Relaxed structures: R-3m LiPb(10-11) on Fm-3m NaCl(100)

5 cells of LiPb(10-11) on 4 of NaCl(100), with [11-2-3] along [011]; the film is strained by −0.1% and −0.4% in the plane and +0.6% along its normal. The learned potential PET-MAD placed the film on the substrate, for up to three pairs of terminations. DFT then relaxed up to 6 Å on each side of the interface, with the rest of the substrate held and the rest of the film rigid, and the same atoms of each slab alone.

The interface (28 Cl, 20 Li, 28 Na and 20 Pb atoms), relaxed in r2SCAN+rVV10:
96
Lattice="7.8509 0 0 0 7.8509 0 0 0 44.8" pbc="T T F"
Cl 1.966 1.96 6.822
Cl 5.891 1.96 6.822
Cl 1.966 5.886 6.822
Cl 5.891 5.886 6.822
Na 0.003 3.925 6.928
Na 3.929 3.925 6.928
Na 0.003 7.85 6.928
Na 3.929 7.85 6.928
Na 1.974 1.968 9.636
Na 5.899 1.968 9.636
Na 1.974 5.893 9.636
Na 5.899 5.893 9.636
Cl 0.003 -0.001 9.667
Cl 3.928 -0.001 9.667
Cl 0.003 3.925 9.667
Cl 3.928 3.925 9.667
Na 0 0 12.434
Na 3.926 0 12.434
Cl 1.963 1.963 12.434
Cl 5.888 1.963 12.434
Na 0 3.926 12.434
Na 3.926 3.926 12.434
Cl 1.963 5.888 12.434
Cl 5.888 5.888 12.434
Cl 0 0 15.21
Cl 3.926 0 15.21
Na 1.963 1.963 15.21
Na 5.888 1.963 15.21
Cl 0 3.926 15.21
Cl 3.926 3.926 15.21
Na 1.963 5.888 15.21
Na 5.888 5.888 15.21
Na 0 0 17.985
Na 3.926 0 17.985
Cl 1.963 1.963 17.985
Cl 5.888 1.963 17.985
Na 0 3.926 17.985
Na 3.926 3.926 17.985
Cl 1.963 5.888 17.985
Cl 5.888 5.888 17.985
Cl 0.003 0.005 20.772
Cl 3.928 0.004 20.792
Na 1.969 1.957 20.772
Na 5.88 1.964 20.774
Cl 0.003 3.93 20.782
Cl 3.929 3.93 20.772
Na 1.976 5.895 20.772
Na 5.888 5.903 20.774
Na 0.01 0.006 23.532
Na 0.005 3.932 23.537
Na 3.934 3.936 23.533
Na 3.932 0.01 23.642
Cl 1.923 1.909 23.575
Cl 5.831 2.017 23.578
Cl 2.033 5.85 23.576
Cl 5.941 5.961 23.579
Li 1.697 1.174 26.032
Li 5.077 2.256 26.04
Li 2.788 5.634 26.034
Li 6.17 6.737 26.042
Li 0.013 3.961 26.707
Pb 3.93 0.022 27.448
Pb 7.146 1.425 27.668
Pb 2.546 3.235 27.662
Pb 5.327 4.668 27.667
Pb 0.728 6.494 27.663
Li 1.711 0.867 29.284
Li 4.77 2.25 29.282
Li 3.097 5.65 29.284
Li 6.161 7.044 29.282
Li 0.014 3.956 29.394
Pb 3.935 0.028 31.028
Pb 7.075 1.598 31.028
Pb 2.365 3.169 31.028
Pb 5.505 4.739 31.028
Pb 0.795 6.309 31.028
Li 1.573 0.815 32.798
Li 4.714 2.386 32.798
Li 0.003 3.956 32.798
Li 3.144 5.526 32.798
Li 6.284 7.096 32.798
Pb 3.925 0.032 34.546
Pb 7.065 1.603 34.546
Pb 2.355 3.173 34.546
Pb 5.495 4.743 34.546
Pb 0.784 6.313 34.546
Li 1.568 0.819 36.16
Li 4.708 2.389 36.16
Li 7.849 3.959 36.16
Li 3.138 5.529 36.16
Li 6.279 7.099 36.16
Pb 3.918 0.034 37.908
Pb 7.058 1.604 37.908
Pb 2.348 3.174 37.908
Pb 5.488 4.745 37.908
Pb 0.777 6.315 37.908

The strained slab of R-3m LiPb(10-11) alone (20 Li and 20 Pb atoms), relaxed in r2SCAN+rVV10:
40
Lattice="7.8509 0 0 0 7.8509 0 0 0 25.6" pbc="T T F"
Li 1.582 0.815 7.006
Li 4.722 2.385 7.006
Li 0.012 3.955 7.006
Li 3.152 5.525 7.006
Li 6.292 7.096 7.006
Pb 3.937 0.03 8.472
Pb 7.077 1.6 8.472
Pb 2.367 3.17 8.472
Pb 5.507 4.74 8.472
Pb 0.796 6.31 8.472
Li 1.582 0.814 10.125
Li 4.722 2.384 10.125
Li 0.012 3.954 10.125
Li 3.152 5.524 10.125
Li 6.292 7.095 10.125
Pb 3.935 0.028 11.843
Pb 7.075 1.598 11.843
Pb 2.365 3.168 11.843
Pb 5.505 4.738 11.843
Pb 0.794 6.308 11.843
Li 1.573 0.815 13.613
Li 4.713 2.385 13.613
Li 0.003 3.955 13.613
Li 3.143 5.526 13.613
Li 6.284 7.096 13.613
Pb 3.924 0.032 15.362
Pb 7.065 1.602 15.362
Pb 2.354 3.172 15.362
Pb 5.495 4.742 15.362
Pb 0.784 6.313 15.362
Li 1.568 0.818 16.975
Li 4.708 2.388 16.975
Li 7.848 3.959 16.975
Li 3.138 5.529 16.975
Li 6.278 7.099 16.975
Pb 3.917 0.034 18.723
Pb 7.058 1.604 18.723
Pb 2.347 3.174 18.723
Pb 5.488 4.744 18.723
Pb 0.777 6.314 18.723

The interface (28 Cl, 20 Li, 28 Na and 20 Pb atoms), relaxed in r2SCAN+rVV10:
96
Lattice="7.8509 0 0 0 7.8509 0 0 0 46.08" pbc="T T F"
Cl 1.966 1.96 7.059
Cl 5.891 1.96 7.059
Cl 1.966 5.886 7.059
Cl 5.891 5.886 7.059
Na 0.003 3.925 7.165
Na 3.929 3.925 7.165
Na 0.003 7.85 7.165
Na 3.929 7.85 7.165
Cl 0.003 -0.001 9.904
Cl 3.928 -0.001 9.904
Na 1.974 1.968 9.873
Na 5.899 1.968 9.873
Cl 0.003 3.925 9.904
Cl 3.928 3.925 9.904
Na 1.974 5.893 9.873
Na 5.899 5.893 9.873
Na 0 0 12.671
Na 3.926 0 12.671
Cl 1.963 1.963 12.671
Cl 5.888 1.963 12.671
Na 0 3.926 12.671
Na 3.926 3.926 12.671
Cl 1.963 5.888 12.671
Cl 5.888 5.888 12.671
Cl 0 0 15.447
Cl 3.926 0 15.447
Na 1.963 1.963 15.447
Na 5.888 1.963 15.447
Cl 0 3.926 15.447
Cl 3.926 3.926 15.447
Na 1.963 5.888 15.447
Na 5.888 5.888 15.447
Na 0 0 18.223
Na 3.926 0 18.223
Cl 1.963 1.963 18.223
Cl 5.888 1.963 18.223
Na 0 3.926 18.223
Na 3.926 3.926 18.223
Cl 1.963 5.888 18.223
Cl 5.888 5.888 18.223
Cl 0.002 0.001 21.005
Cl 3.928 0.002 21.005
Na 1.962 1.963 21.009
Na 5.892 1.963 21.008
Cl 0.002 3.927 21.006
Cl 3.927 3.927 20.998
Na 1.964 5.892 21.011
Na 5.891 5.891 21.013
Na 3.926 3.928 23.733
Na 3.932 0 23.756
Cl 1.968 1.958 23.807
Cl 5.897 1.967 23.807
Na 0.001 3.929 23.758
Cl 1.961 5.886 23.812
Cl 5.888 5.895 23.813
Na 0.005 7.849 23.761
Pb 5.716 0.898 27.222
Pb 1.018 2.427 27.223
Pb 7.248 5.6 27.224
Pb 2.539 7.116 27.224
Pb 4.134 4.024 27.263
Li 0.209 0.086 28.91
Li 3.351 1.643 28.914
Li 6.499 3.234 28.918
Li 1.761 4.793 28.927
Li 4.914 6.382 28.925
Pb 5.71 0.877 30.503
Pb 0.993 2.435 30.505
Pb 4.131 4.011 30.493
Pb 7.269 5.59 30.504
Pb 2.556 7.153 30.502
Li 0.207 0.088 32.212
Li 3.348 1.658 32.212
Li 6.488 3.228 32.212
Li 1.777 4.798 32.212
Li 4.918 6.368 32.212
Pb 5.697 0.875 33.983
Pb 0.986 2.445 33.983
Pb 4.126 4.015 33.983
Pb 7.267 5.585 33.983
Pb 2.556 7.156 33.983
Li 0.204 0.095 35.721
Li 3.344 1.665 35.721
Li 6.484 3.235 35.721
Li 1.774 4.806 35.721
Li 4.914 6.376 35.721
Pb 5.694 0.881 37.472
Pb 0.983 2.452 37.472
Pb 4.124 4.022 37.472
Pb 7.264 5.592 37.472
Pb 2.553 7.162 37.472
Li 0.198 0.096 38.963
Li 3.338 1.666 38.963
Li 6.478 3.236 38.963
Li 1.768 4.806 38.963
Li 4.908 6.377 38.963

The strained slab of R-3m LiPb(10-11) alone (20 Li and 20 Pb atoms), relaxed in r2SCAN+rVV10:
40
Lattice="7.8509 0 0 0 7.8509 0 0 0 25.6" pbc="T T F"
Pb 5.705 0.872 7.008
Pb 0.995 2.443 7.008
Pb 4.135 4.013 7.008
Pb 7.276 5.583 7.008
Pb 2.565 7.153 7.008
Li 0.211 0.087 8.695
Li 3.351 1.657 8.695
Li 6.491 3.228 8.695
Li 1.781 4.798 8.695
Li 4.921 6.368 8.695
Pb 5.707 0.872 10.268
Pb 0.997 2.443 10.268
Pb 4.137 4.013 10.268
Pb 7.277 5.583 10.268
Pb 2.567 7.153 10.268
Li 0.213 0.087 11.981
Li 3.353 1.657 11.981
Li 6.493 3.228 11.981
Li 1.783 4.798 11.981
Li 4.923 6.368 11.981
Pb 5.702 0.875 13.751
Pb 0.991 2.445 13.751
Pb 4.132 4.015 13.751
Pb 7.272 5.585 13.751
Pb 2.561 7.155 13.751
Li 0.209 0.095 15.49
Li 3.349 1.665 15.49
Li 6.49 3.235 15.49
Li 1.779 4.805 15.49
Li 4.92 6.375 15.49
Pb 5.699 0.881 17.24
Pb 0.989 2.451 17.24
Pb 4.129 4.021 17.24
Pb 7.269 5.592 17.24
Pb 2.559 7.162 17.24
Li 0.203 0.096 18.731
Li 3.343 1.666 18.731
Li 6.484 3.236 18.731
Li 1.773 4.806 18.731
Li 4.913 6.376 18.731
